Relaxed structures from a DFT study of an O vacancy holding one H in amorphous In-Zn oxide (In:Zn = 5:1)

They can include metastable forms and reference structures, such as a clean host or a free molecule. Learned potentials proposed many of the starting structures, and made any amorphous part.

A periodic cell (HIn60O101Zn12, charge +1), relaxed in HSE06:
174
Lattice="13.3101 0 0 0 13.3101 0 0 0 13.3101" pbc="T T T"
O 12.522 5.382 0.023
O 1.988 4.739 0.109
O 4.381 7.227 0.064
O 12.093 12.691 0.087
In 2.541 8.683 0.3
In 12.725 10.553 0.342
O 2.769 12.619 0.36
O 6.673 0.341 0.516
In 9.883 2.468 0.525
O 0.526 1.968 0.562
In 5.696 2.241 0.579
In 7.968 5.096 0.801
Zn 11.157 6.649 0.785
In 5.761 8.705 0.794
O 7.938 8.791 0.764
O 9.655 11.972 0.943
O 3.583 2.221 1.058
In 0.031 3.878 1.131
In 3.653 5.58 1.245
O 7.744 3.084 1.328
O 1.128 10.004 1.34
In 2.016 0.914 1.478
O 3.994 9.605 1.53
In 9.485 10.055 1.641
O 9.506 6.03 1.869
In 8.059 13.033 1.885
O 11.292 3.412 1.968
In 2.987 11.34 2.012
In 11.36 12.82 2.038
O 9.854 1.046 2.144
O 6.684 6.087 2.091
O 2.567 7.296 2.191
O 11.883 10.826 2.356
O 12.038 6.703 2.632
O 7.769 11.137 2.657
O 1.342 12.504 2.688
O 5.534 1.953 2.782
O 0.92 4.653 2.82
In 8.023 7.582 2.755
O 6.059 8.672 2.931
O 4.191 4.824 3.083
In 0.792 6.734 3.175
O 9.696 8.72 3.151
In 10.771 4.996 3.296
O 1.938 1.898 3.443
In 7.522 2.721 3.358
In 0.355 10.413 3.419
O 4.527 11.956 3.437
O 12.3 0.582 3.505
In 3.788 2.882 3.474
In 3.897 8.48 3.521
O 7.652 0.687 3.793
In 10.928 2.077 3.8
O 2.404 10.068 3.799
In 5.984 5.604 3.983
In 6.323 10.578 3.994
In 5.486 0.328 4.143
O 9.339 3.434 4.16
In 11.262 8.008 4.289
O 13.279 8.52 4.296
In 0.801 0.16 4.45
In 0.816 3.5 4.542
O 12.089 3.759 4.685
O 7.58 6.885 4.727
O 6.51 3.798 4.778
O 4.682 6.935 4.938
O 1.71 6.409 5.028
O 10.639 6.104 5.072
O 9.717 11.751 5.119
O 4.714 9.676 5.16
O 13.168 11.584 5.241
O 4.563 1.734 5.41
In 3.314 11.202 5.357
O 6.433 12.315 5.434
O 2.683 3.647 5.503
O 2.454 13.035 5.605
In 8.401 0.009 5.694
O 10.509 1.005 5.687
Zn 6.144 8.037 5.815
O 0.487 1.803 5.921
O 7.148 9.753 5.897
O 10.146 8.566 6.021
In 11.445 12.423 6.024
Zn 9.021 3.283 6.126
In 3.439 5.545 6.052
In 1.457 7.987 6.285
In 2.651 1.645 6.407
Zn 11.726 5.061 6.409
In 8.931 6.666 6.351
In 9.073 10.288 6.413
In 5.894 2.874 6.614
O 1.986 10.003 6.643
O 7.765 1.808 6.669
Zn 11.934 2.039 6.752
O 10.712 3.478 7.138
Zn 0.03 10.377 7.068
O 5.074 4.691 7.169
O 8.185 4.777 7.172
In 6.225 11.152 7.235
O 12.966 8.293 7.255
O 2.935 6.976 7.425
O 7.13 7.361 7.464
O 4.303 11.868 7.497
O 8.195 12.033 7.483
O 11.46 10.903 7.601
H 0.008 0.278 7.658
O 13.143 5.113 7.72
O 12.364 0.219 7.788
O 10.484 6.503 7.911
In 10.972 8.649 8.02
O 2.809 1.252 8.383
O 9.082 9.516 8.444
In 6.515 5.559 8.493
In 2.691 10.754 8.477
O 5.707 1.776 8.581
Zn 7.676 1.418 8.658
In 9.735 4.619 8.701
In 13.117 6.807 8.902
O 0.634 10.866 8.984
In 4.428 0.119 9.081
In 7.292 8.463 9.248
O 6.617 10.438 9.241
Zn 13.092 3.858 9.25
O 3.99 9.42 9.299
In 3.533 7.41 9.359
In 8.595 11.422 9.549
In 12.203 11.871 9.546
O 8.629 2.889 9.629
O 1.465 7.836 9.577
O 5.671 7.136 9.832
O 8.574 0.225 9.87
In 1.626 2.125 9.89
O 11.174 3.696 9.947
O 8.331 5.656 9.882
O 11.997 8.414 9.894
O 3.191 12.02 10.078
O 5.82 4.451 10.172
Zn 5.053 2.707 10.302
In 10.146 1.804 10.601
O 13.137 5.438 10.565
O 10.568 10.938 10.556
O 5.661 12.702 10.618
O 11.492 0.188 10.72
In 0.898 9.282 10.842
In 4.849 10.668 10.786
O 3.19 6.054 10.924
O 3.326 2.458 11.029
O 8.531 8.59 10.998
O 1.084 0.464 11.13
In 7.63 3.95 11.165
In 10.631 8.836 11.373
Zn 8.62 6.709 11.519
In 5.117 5.9 11.704
O 0.069 10.97 11.688
O 8.25 11.588 11.736
In 7.226 0.224 11.754
O 6.436 2.257 11.81
In 11.335 4.775 11.754
In 2.025 12.05 11.827
In 1.305 5.997 11.886
O 2.747 10.023 11.888
O 10.473 6.785 12.175
In 10.217 12.325 12.205
In 12.826 1.029 12.282
O 5.831 9.709 12.29
Zn 7.731 9.835 12.321
O 9.261 0.972 12.407
O 11.475 2.592 12.363
O 7.132 5.822 12.379
O 0.938 7.917 12.527
O 9.284 4.126 12.57
Zn 3.153 3.271 12.731
O 4.847 4.325 13.248
O 10.928 9.54 13.296

A periodic cell (HIn60O101Zn12, charge +1), relaxed in r2SCAN:
174
Lattice="13.3101 0 0 0 13.3101 0 0 0 13.3101" pbc="T T T"
O 12.471 5.48 0.043
O 4.356 7.247 0.038
O 1.976 4.813 0.078
O 11.03 9.217 0.107
O 12.114 12.67 0.117
In 2.566 8.75 0.304
In 12.739 10.467 0.374
O 2.771 12.648 0.371
O 6.657 0.338 0.524
In 9.858 2.458 0.543
O 0.531 2.009 0.562
In 5.67 2.252 0.58
Zn 11.188 6.917 0.72
In 7.974 5.113 0.801
In 5.78 8.69 0.799
O 7.967 8.786 0.773
O 9.679 11.928 0.912
O 3.558 2.262 1.012
In 0.027 3.94 1.081
O 7.751 3.09 1.332
In 3.657 5.588 1.254
O 1.169 10.031 1.399
In 2.017 0.948 1.506
O 4.037 9.643 1.542
In 9.53 10.035 1.682
O 9.517 6.115 1.817
O 11.275 3.426 1.938
In 8.072 13.03 1.875
In 3.002 11.369 2.034
O 6.654 6.105 2.07
In 11.369 12.8 2.064
O 9.853 1.024 2.15
O 2.591 7.33 2.179
O 11.861 10.778 2.368
O 12.047 6.794 2.61
O 7.798 11.132 2.654
O 1.332 12.508 2.721
O 5.516 1.968 2.776
O 0.95 4.666 2.779
In 8.035 7.58 2.758
O 6.074 8.67 2.951
O 4.165 4.865 3.116
In 0.804 6.747 3.125
In 10.775 5.053 3.219
O 9.677 8.745 3.238
In 7.52 2.743 3.378
In 0.378 10.449 3.444
O 12.304 0.603 3.512
O 1.956 1.907 3.465
In 3.921 8.499 3.538
O 4.538 11.955 3.46
In 3.812 2.914 3.567
O 7.645 0.695 3.789
In 10.933 2.117 3.792
O 2.434 10.06 3.841
In 5.968 5.628 3.989
In 6.367 10.578 4.014
In 5.494 0.34 4.151
O 9.334 3.486 4.173
In 11.291 8.03 4.313
O 0.018 8.539 4.345
In 0.784 0.172 4.492
In 0.817 3.527 4.526
O 12.088 3.836 4.617
O 7.578 6.871 4.725
O 6.433 3.795 4.773
O 10.648 6.105 5.045
O 1.702 6.379 4.989
O 4.677 6.968 4.985
O 9.742 11.752 5.088
O 4.759 9.689 5.216
O 13.154 11.578 5.242
O 4.563 1.729 5.443
In 3.358 11.231 5.38
O 6.449 12.315 5.449
O 2.692 3.659 5.512
O 10.431 1.089 5.643
O 2.452 13.043 5.628
In 8.417 0.01 5.687
Zn 6.17 8.049 5.829
O 0.467 1.846 5.913
O 7.212 9.739 5.898
In 3.416 5.569 6.071
In 1.446 8.052 6.142
O 10.167 8.526 6.051
In 11.429 12.445 6.064
Zn 9.141 3.186 6.156
Zn 11.746 5.016 6.311
In 8.956 6.644 6.332
In 2.623 1.653 6.424
In 9.145 10.286 6.433
In 5.905 2.887 6.638
O 1.968 10.044 6.638
O 7.774 1.809 6.687
Zn 11.953 1.835 6.874
Zn 0.022 10.392 7.043
O 8.245 4.728 7.135
O 10.857 3.424 7.22
O 5.06 4.717 7.182
In 6.24 11.127 7.235
O 13.025 8.25 7.281
O 2.786 6.973 7.45
O 7.156 7.344 7.453
O 4.313 11.885 7.491
O 8.233 12.019 7.492
O 13.168 5.038 7.649
O 11.438 10.762 7.552
O 12.104 0.125 7.796
O 10.549 6.465 7.911
In 11.013 8.608 8.051
O 2.847 1.298 8.4
In 6.52 5.56 8.486
O 9.1 9.485 8.479
In 2.657 10.815 8.469
O 5.723 1.798 8.606
Zn 7.685 1.406 8.658
In 9.732 4.637 8.706
Zn 12.79 3.53 8.801
In 13.227 6.738 8.803
O 0.586 10.803 9.026
In 4.452 0.125 9.086
O 6.604 10.431 9.247
In 3.541 7.412 9.338
In 7.313 8.457 9.253
O 3.941 9.429 9.262
In 12.152 12.004 9.381
O 8.636 2.9 9.617
In 8.602 11.403 9.56
In 1.543 2.092 9.824
O 5.674 7.155 9.822
O 1.461 7.644 9.838
O 8.569 0.227 9.882
O 8.303 5.679 9.859
O 12.076 8.329 9.924
O 11.19 3.747 9.97
O 3.163 12.06 10.07
O 5.81 4.446 10.161
Zn 4.98 2.731 10.293
H 0.391 4.498 10.416
In 10.136 1.807 10.604
O 13.285 5.355 10.639
O 10.63 10.926 10.563
O 5.652 12.675 10.639
O 11.49 0.215 10.757
In 0.784 9.316 10.774
In 4.81 10.64 10.8
O 3.254 5.985 10.873
O 3.224 2.563 10.977
O 8.545 8.616 11.022
O 1.066 0.475 11.116
In 7.603 3.936 11.161
In 10.654 8.83 11.363
Zn 8.602 6.728 11.498
In 5.142 5.92 11.706
O 8.272 11.584 11.738
In 7.214 0.219 11.761
O 6.385 2.249 11.792
In 11.273 4.76 11.832
O 0.084 10.978 11.769
In 2.01 12.054 11.843
In 1.447 6.212 11.897
O 2.791 10.036 11.866
O 10.457 6.761 12.083
In 10.247 12.345 12.192
In 12.828 1.023 12.32
O 5.858 9.665 12.272
O 9.241 0.976 12.42
O 11.47 2.605 12.376
O 7.139 5.842 12.372
Zn 7.752 9.849 12.354
O 9.254 4.111 12.561
O 0.863 8.041 12.606
Zn 3.123 3.316 12.708
O 4.852 4.342 13.245

A periodic cell (HIn60O101Zn12, charge +1), relaxed in HSE06:
174
Lattice="13.3101 0 0 0 13.3101 0 0 0 13.3101" pbc="T T T"
O 12.466 5.387 0.045
O 1.995 4.825 0.094
O 4.373 7.263 0.058
O 12.087 12.697 0.116
In 2.555 8.763 0.328
In 12.737 10.548 0.37
O 2.775 12.635 0.382
O 6.671 0.334 0.516
In 9.858 2.439 0.545
O 0.523 1.991 0.589
In 5.672 2.223 0.573
In 7.944 5.083 0.813
Zn 11.145 6.688 0.782
In 5.762 8.731 0.803
O 7.937 8.796 0.769
O 3.591 2.2 0.877
O 9.653 11.974 0.945
In 0.039 3.907 1.116
In 3.676 5.599 1.248
O 7.72 3.077 1.349
O 1.144 10.039 1.392
In 2.058 0.965 1.491
O 4.015 9.65 1.557
In 9.486 10.062 1.636
O 9.494 6.037 1.853
In 8.051 13.032 1.89
O 11.268 3.408 1.958
In 2.99 11.376 2.044
O 6.666 6.101 2.082
In 11.352 12.816 2.064
O 9.837 1.037 2.164
O 2.583 7.328 2.189
O 11.877 10.815 2.365
O 12.043 6.734 2.621
In 8.024 7.585 2.742
O 7.768 11.136 2.661
O 1.356 12.541 2.704
O 5.474 1.945 2.786
O 0.919 4.667 2.809
O 6.059 8.671 2.946
O 4.178 4.859 3.094
In 0.804 6.742 3.149
O 9.701 8.717 3.135
In 10.765 5.003 3.265
O 2.014 1.935 3.445
In 7.501 2.727 3.385
In 0.359 10.429 3.439
O 12.305 0.606 3.502
In 3.905 8.493 3.538
O 4.534 11.953 3.462
In 3.854 2.943 3.663
O 7.619 0.692 3.796
In 10.923 2.096 3.798
O 2.408 10.061 3.836
In 5.97 5.633 3.98
In 6.337 10.581 4.011
In 5.47 0.334 4.164
O 9.318 3.453 4.187
In 11.264 8.009 4.279
O 13.29 8.522 4.32
In 0.789 0.157 4.47
In 0.822 3.484 4.513
O 12.095 3.8 4.644
O 6.385 3.784 4.748
O 7.585 6.871 4.71
O 10.645 6.093 5.046
O 1.755 6.436 4.989
O 4.688 6.955 4.982
O 9.721 11.743 5.112
O 4.73 9.685 5.186
O 13.157 11.585 5.222
In 3.334 11.214 5.369
O 6.436 12.317 5.449
O 4.568 1.731 5.474
O 2.683 3.67 5.533
O 10.424 1.063 5.633
O 2.471 13.041 5.591
In 8.404 0.001 5.686
Zn 6.179 8.04 5.818
O 0.492 1.817 5.891
O 7.177 9.751 5.903
O 10.144 8.525 6.009
In 3.431 5.576 6.09
In 11.424 12.41 6.053
Zn 9.157 3.16 6.175
In 1.456 8.047 6.18
Zn 11.743 5.019 6.337
In 8.945 6.623 6.321
In 2.62 1.631 6.426
In 9.116 10.271 6.426
In 5.918 2.892 6.646
O 7.768 1.799 6.688
O 1.974 10.039 6.652
Zn 11.952 1.806 6.851
O 8.24 4.708 7.144
Zn 0.026 10.381 7.061
O 10.874 3.408 7.241
O 5.082 4.715 7.188
In 6.239 11.145 7.24
O 13.028 8.245 7.282
O 2.82 6.979 7.462
O 7.165 7.33 7.45
O 11.443 10.739 7.527
O 4.316 11.883 7.508
O 8.22 12.016 7.487
O 13.148 5.097 7.69
O 12.094 0.094 7.77
O 10.493 6.463 7.875
In 10.998 8.59 8.008
O 2.838 1.27 8.393
In 6.533 5.565 8.498
O 9.099 9.481 8.45
In 2.657 10.828 8.478
O 5.718 1.794 8.605
Zn 7.682 1.413 8.67
In 9.732 4.631 8.704
Zn 12.792 3.567 8.821
In 13.231 6.778 8.847
O 0.593 10.822 9.033
In 4.452 0.125 9.085
In 7.326 8.463 9.23
O 6.617 10.427 9.237
In 3.558 7.437 9.343
O 3.93 9.452 9.289
In 12.135 11.998 9.356
In 8.606 11.41 9.548
O 8.664 2.885 9.639
In 1.548 2.095 9.811
O 5.693 7.168 9.809
O 1.473 7.702 9.822
O 8.555 0.218 9.885
O 8.328 5.655 9.877
O 12.022 8.304 9.889
O 11.186 3.785 9.983
O 3.165 12.067 10.079
O 5.841 4.464 10.172
Zn 4.998 2.752 10.283
H 0.447 4.526 10.418
O 10.612 10.956 10.499
In 10.136 1.778 10.624
O 5.65 12.681 10.636
O 0.028 5.37 10.658
O 11.502 0.207 10.753
In 0.87 9.349 10.82
In 4.814 10.659 10.802
O 3.218 2.652 10.91
O 3.288 6.046 10.887
O 8.556 8.594 10.995
O 1.106 0.529 11.169
In 7.62 3.928 11.167
In 10.655 8.849 11.337
Zn 8.636 6.717 11.51
In 5.17 5.934 11.716
O 8.282 11.572 11.729
In 7.224 0.207 11.759
O 6.404 2.247 11.792
In 11.266 4.737 11.834
O 0.125 11.001 11.773
In 1.493 6.205 11.91
O 2.789 10.052 11.885
In 2.031 12.086 11.851
O 10.484 6.782 12.158
In 10.25 12.301 12.2
In 12.826 1.025 12.322
O 5.843 9.704 12.284
Zn 7.74 9.826 12.313
O 9.25 0.952 12.423
O 11.452 2.581 12.368
O 7.162 5.833 12.379
O 9.254 4.098 12.587
O 0.906 8.023 12.599
Zn 3.147 3.341 12.671
O 4.861 4.371 13.237
O 10.93 9.56 13.265
